Relaxed surfaces of HfYN2 (Fd-3m)

Miller indices refer to the conventional cell with roughly a = 9.4 Å. A slab's termination, or an adsorbate's site, needn't be the most stable one. Unless it was free, the lattice is the bulk crystal's, which may come from another functional.

A (100) slab (12 Hf, 24 N and 12 Y atoms), relaxed in r2SCAN:
48
Lattice="6.6293 0 0 0 6.6293 0 0 0 27.1698" pbc="T T F"
N 0.137 0 7.695
N 3.178 0 7.695
Y 4.972 1.66 7.717
Y 4.972 4.969 7.717
N 0.124 3.315 7.782
N 3.19 3.315 7.782
Hf 1.657 1.66 7.893
Hf 1.657 4.969 7.893
N 1.657 1.757 9.977
N 1.657 4.873 9.977
Y 3.344 0 10.101
Y 6.6 0 10.101
N 4.972 1.765 10.089
Hf 3.356 3.315 10.083
Hf 6.588 3.315 10.083
N 4.972 4.865 10.089
Y 1.657 1.658 12.406
Hf 4.972 1.657 12.411
N 3.422 3.315 12.353
N 6.522 3.315 12.353
Y 1.657 4.971 12.406
Hf 4.972 4.972 12.411
N 3.416 0 12.514
N 6.528 0 12.514
N 4.972 1.556 14.656
N 4.972 5.074 14.656
Hf 0 0 14.759
Hf 3.315 0 14.759
N 1.657 1.55 14.817
Y 0.001 3.315 14.763
Y 3.314 3.315 14.763
N 1.657 5.079 14.817
N 0.107 0 17.081
N 3.207 0 17.081
Hf 1.657 1.616 17.087
Y 4.972 1.628 17.069
Hf 1.657 5.013 17.087
Y 4.972 5.001 17.069
N 0.099 3.315 17.193
N 3.215 3.315 17.193
Hf 0.003 3.315 19.277
Hf 3.311 3.315 19.277
N 1.657 1.782 19.388
N 1.657 4.848 19.388
Y 0.003 0 19.453
Y 3.312 0 19.453
N 4.972 1.794 19.475
N 4.972 4.835 19.475
